Relaxed surfaces of CaMgPt2P2 (Pmc21)

Miller indices refer to the conventional cell with roughly a = 4.2 Å, b = 8.4 Å, c = 6.4 Å. A slab's termination, or an adsorbate's site, needn't be the most stable one. Unless it was free, the lattice is the bulk crystal's, which may come from another functional.

A (102) slab (8 Ca, 8 Mg, 16 P and 16 Pt atoms), relaxed in RPBE with the first 24 atoms held:
48
Lattice="8.3739 0 0 0 10.6461 0 0 0 24.0128" pbc="T T F"
Pt 1.491 5.084 10.08
Pt 6.883 10.407 10.08
Ca 1.131 1.962 10.681
Pt 5.498 4.608 10.701
Ca 7.243 7.285 10.681
Pt 2.876 9.931 10.701
Mg 4.919 1.731 10.983
P 7.809 4.408 10.963
Mg 3.455 7.054 10.983
P 0.565 9.731 10.963
P 3.274 4.101 11.364
P 5.1 9.424 11.364
Pt 6.883 3.116 12.649
Pt 1.491 8.439 12.649
Pt 2.876 2.64 13.271
Ca 1.131 5.317 13.251
Pt 5.498 7.963 13.271
Ca 7.243 10.64 13.251
P 0.565 2.44 13.532
P 7.809 7.763 13.532
Mg 4.919 5.086 13.553
Mg 3.455 10.409 13.553
P 5.1 2.133 13.933
P 3.274 7.456 13.933
Pt 1.325 1.594 7.806
Pt 7.049 6.917 7.806
P 7.544 0.867 8.016
P 0.83 6.19 8.016
Ca 7.367 3.839 8.116
Ca 1.007 9.162 8.116
Pt 5.315 1.349 8.361
Pt 3.058 6.672 8.361
Mg 3.512 3.581 8.627
Mg 4.862 8.904 8.627
P 3.196 0.565 8.667
P 5.178 5.888 8.667
Pt 1.39 1.119 15.244
Pt 6.984 6.442 15.244
Pt 5.503 0.624 15.745
Pt 2.87 5.947 15.745
Mg 3.446 3.048 15.904
Ca 7.273 3.311 15.949
Mg 4.928 8.371 15.904
Ca 1.101 8.634 15.949
P 7.746 0.339 16.243
P 0.628 5.662 16.243
P 3.282 0.068 16.318
P 5.092 5.391 16.318

A (102) slab (8 Ca, 8 Mg, 16 P and 16 Pt atoms), relaxed in RPBE with the first 24 atoms held:
48
Lattice="8.3739 0 0 0 10.6461 0 0 0 24.0128" pbc="T T F"
Pt 1.325 1.594 6.556
Pt 7.049 6.917 6.556
P 7.544 0.867 6.766
P 0.83 6.19 6.766
Ca 7.367 3.839 6.866
Ca 1.007 9.162 6.866
Pt 5.315 1.349 7.111
Pt 3.058 6.672 7.111
P 3.196 0.565 7.417
Mg 3.512 3.581 7.377
P 5.178 5.888 7.417
Mg 4.862 8.904 7.377
Pt 1.491 5.084 8.83
Pt 6.883 10.407 8.83
Ca 1.131 1.962 9.431
Ca 7.243 7.285 9.431
Pt 5.498 4.608 9.451
Pt 2.876 9.931 9.451
Mg 4.919 1.731 9.733
P 7.809 4.408 9.713
Mg 3.455 7.054 9.733
P 0.565 9.731 9.713
P 3.274 4.101 10.114
P 5.1 9.424 10.114
Pt 6.924 3.066 11.382
Pt 1.45 8.389 11.382
Pt 2.874 2.535 11.948
Pt 5.5 7.859 11.948
Ca 1.081 5.283 12.059
Ca 7.293 10.606 12.059
Mg 4.975 5.051 12.296
Mg 3.399 10.374 12.296
P 0.584 2.452 12.384
P 7.79 7.775 12.384
P 5.152 2.118 12.634
P 3.222 7.441 12.634
Pt 1.403 1.05 14.011
Pt 6.971 6.373 14.011
Pt 5.511 0.59 14.47
Pt 2.863 5.913 14.47
Mg 3.469 3.002 14.584
Mg 4.905 8.325 14.584
Ca 7.271 3.271 14.752
Ca 1.103 8.594 14.752
P 7.746 0.309 15.035
P 0.628 5.632 15.035
P 3.306 0.011 15.061
P 5.068 5.334 15.061

A (102) slab (8 Ca, 8 Mg, 16 P and 16 Pt atoms), relaxed in RPBE with the first 24 atoms held:
48
Lattice="8.3739 0 0 0 10.6461 0 0 0 24.0128" pbc="T T F"
P 3.282 0.068 6.444
P 5.092 5.391 6.444
P 7.746 0.339 6.52
P 0.628 5.662 6.52
Ca 7.273 3.311 6.814
Ca 1.101 8.634 6.814
Mg 3.446 3.048 6.858
Mg 4.928 8.371 6.858
Pt 5.503 0.624 7.018
Pt 2.87 5.947 7.018
Pt 1.39 1.119 7.519
Pt 6.984 6.442 7.519
P 5.1 2.133 8.83
P 3.274 7.456 8.83
P 0.565 2.44 9.231
Mg 4.919 5.086 9.21
P 7.809 7.763 9.231
Mg 3.455 10.409 9.21
Pt 2.876 2.64 9.492
Ca 1.131 5.317 9.512
Pt 5.498 7.963 9.492
Ca 7.243 10.64 9.512
Pt 6.883 3.116 10.114
Pt 1.491 8.439 10.114
P 3.206 4.109 11.408
P 5.167 9.432 11.408
Mg 4.888 1.752 11.693
Mg 3.486 7.075 11.693
P 7.766 4.427 11.825
P 0.608 9.75 11.825
Pt 5.457 4.725 12.027
Pt 2.917 10.048 12.027
Ca 1.025 1.973 12.106
Ca 7.349 7.296 12.106
Pt 1.407 5.113 12.782
Pt 6.967 10.436 12.782
P 3.217 0.638 14.076
Mg 3.514 3.614 14.092
P 5.157 5.961 14.076
Mg 4.86 8.937 14.092
Pt 5.338 1.417 14.366
Pt 3.036 6.74 14.366
Ca 7.329 3.9 14.675
Ca 1.044 9.223 14.675
P 7.561 0.927 14.807
P 0.813 6.25 14.807
Pt 1.351 1.649 14.975
Pt 7.022 6.972 14.975

A (102) slab with S added as an adsorbate (8 Ca, 8 Mg, 16 P, 16 Pt and 1 S atoms), relaxed in RPBE with the first 24 atoms held:
49
Lattice="8.3739 0 0 0 10.6461 0 0 0 24.0128" pbc="T T F"
P 3.282 0.068 6.444
P 5.092 5.391 6.444
P 7.746 0.339 6.52
P 0.628 5.662 6.52
Ca 7.273 3.311 6.814
Ca 1.101 8.634 6.814
Mg 3.446 3.048 6.858
Mg 4.928 8.371 6.858
Pt 5.503 0.624 7.018
Pt 2.87 5.947 7.018
Pt 1.39 1.119 7.519
Pt 6.984 6.442 7.519
P 5.1 2.133 8.83
P 3.274 7.456 8.83
P 0.565 2.44 9.231
Mg 4.919 5.086 9.21
P 7.809 7.763 9.231
Mg 3.455 10.409 9.21
Pt 2.876 2.64 9.492
Ca 1.131 5.317 9.512
Pt 5.498 7.963 9.492
Ca 7.243 10.64 9.512
Pt 6.883 3.116 10.114
Pt 1.491 8.439 10.114
P 3.207 4.194 11.338
P 5.168 9.383 11.448
Mg 4.893 1.776 11.679
P 7.773 4.378 11.847
Mg 3.435 7.06 11.804
P 0.645 9.62 11.947
Pt 5.471 4.659 11.994
Pt 2.929 10.067 12.003
Ca 1.008 1.953 12.073
Ca 7.31 7.269 12.134
Pt 1.417 5.14 12.745
Pt 6.993 10.43 12.739
P 3.217 0.9 13.889
Mg 3.466 3.682 14.028
P 5.093 5.882 13.996
Mg 4.953 9.113 14.317
Pt 5.397 1.407 14.358
Pt 2.947 6.563 14.518
Ca 7.308 3.822 14.689
P 0.689 6.221 14.711
P 7.585 0.826 14.816
Ca 1.259 9.206 14.912
Pt 1.326 1.669 14.95
Pt 6.923 6.872 14.969
S 3.559 8.282 16.101

A (102) slab with S added as an adsorbate (8 Ca, 8 Mg, 16 P, 16 Pt and 1 S atoms), relaxed in RPBE with the first 24 atoms held:
49
Lattice="8.3739 0 0 0 10.6461 0 0 0 24.0128" pbc="T T F"
Pt 1.325 1.594 6.556
Pt 7.049 6.917 6.556
P 7.544 0.867 6.766
P 0.83 6.19 6.766
Ca 7.367 3.839 6.866
Ca 1.007 9.162 6.866
Pt 5.315 1.349 7.111
Pt 3.058 6.672 7.111
P 3.196 0.565 7.417
Mg 3.512 3.581 7.377
P 5.178 5.888 7.417
Mg 4.862 8.904 7.377
Pt 1.491 5.084 8.83
Pt 6.883 10.407 8.83
Ca 1.131 1.962 9.431
Ca 7.243 7.285 9.431
Pt 5.498 4.608 9.451
Pt 2.876 9.931 9.451
Mg 4.919 1.731 9.733
P 7.809 4.408 9.713
Mg 3.455 7.054 9.733
P 0.565 9.731 9.713
P 3.274 4.101 10.114
P 5.1 9.424 10.114
Pt 6.92 3.093 11.398
Pt 1.463 8.375 11.357
Pt 5.505 7.842 11.93
Pt 2.878 2.596 12.004
Ca 7.286 10.626 12.037
Ca 1.025 5.288 12.059
Mg 4.925 5.022 12.29
Mg 3.382 10.419 12.28
P 0.577 2.43 12.368
P 7.801 7.832 12.399
P 5.152 2.135 12.648
P 3.247 7.458 12.596
Pt 1.384 1.036 14
Pt 6.923 6.356 13.956
Pt 5.509 0.52 14.436
Pt 2.773 5.968 14.388
Mg 4.954 8.46 14.58
Mg 3.554 2.69 14.773
Ca 7.28 3.258 14.787
Ca 1.082 8.627 14.78
P 7.731 0.297 15.027
P 0.582 5.76 15.05
P 4.99 5.712 15.083
P 3.281 10.596 15.051
S 5.038 3.977 16.346

A (102) slab with S added as an adsorbate (8 Ca, 8 Mg, 16 P, 16 Pt and 1 S atoms), relaxed in RPBE with the first 24 atoms held:
49
Lattice="8.3739 0 0 0 10.6461 0 0 0 24.0128" pbc="T T F"
P 3.282 0.068 6.444
P 5.092 5.391 6.444
P 7.746 0.339 6.52
P 0.628 5.662 6.52
Ca 7.273 3.311 6.814
Ca 1.101 8.634 6.814
Mg 3.446 3.048 6.858
Mg 4.928 8.371 6.858
Pt 5.503 0.624 7.018
Pt 2.87 5.947 7.018
Pt 1.39 1.119 7.519
Pt 6.984 6.442 7.519
P 5.1 2.133 8.83
P 3.274 7.456 8.83
P 0.565 2.44 9.231
Mg 4.919 5.086 9.21
P 7.809 7.763 9.231
Mg 3.455 10.409 9.21
Pt 2.876 2.64 9.492
Ca 1.131 5.317 9.512
Pt 5.498 7.963 9.492
Ca 7.243 10.64 9.512
Pt 6.883 3.116 10.114
Pt 1.491 8.439 10.114
P 3.174 4.158 11.405
P 5.165 9.405 11.433
Mg 4.861 1.789 11.663
P 7.758 4.422 11.833
Mg 3.443 7.063 11.808
P 0.625 9.706 11.862
Pt 5.448 4.688 11.957
Pt 2.925 10.057 12.034
Ca 1.003 1.991 12.092
Ca 7.289 7.299 12.175
Pt 6.988 10.496 12.707
Pt 1.377 5.208 12.783
P 3.187 0.792 13.996
P 5.061 5.696 14.04
Mg 3.372 3.614 14.117
Mg 4.967 9.347 14.22
Pt 5.348 1.481 14.326
Pt 2.966 6.585 14.522
Ca 7.333 3.929 14.727
P 0.564 6.364 14.7
Ca 1.109 9.242 14.714
P 7.536 0.933 14.777
Pt 1.304 1.673 14.977
Pt 6.705 7.059 15.08
S 4.523 7.799 16.024
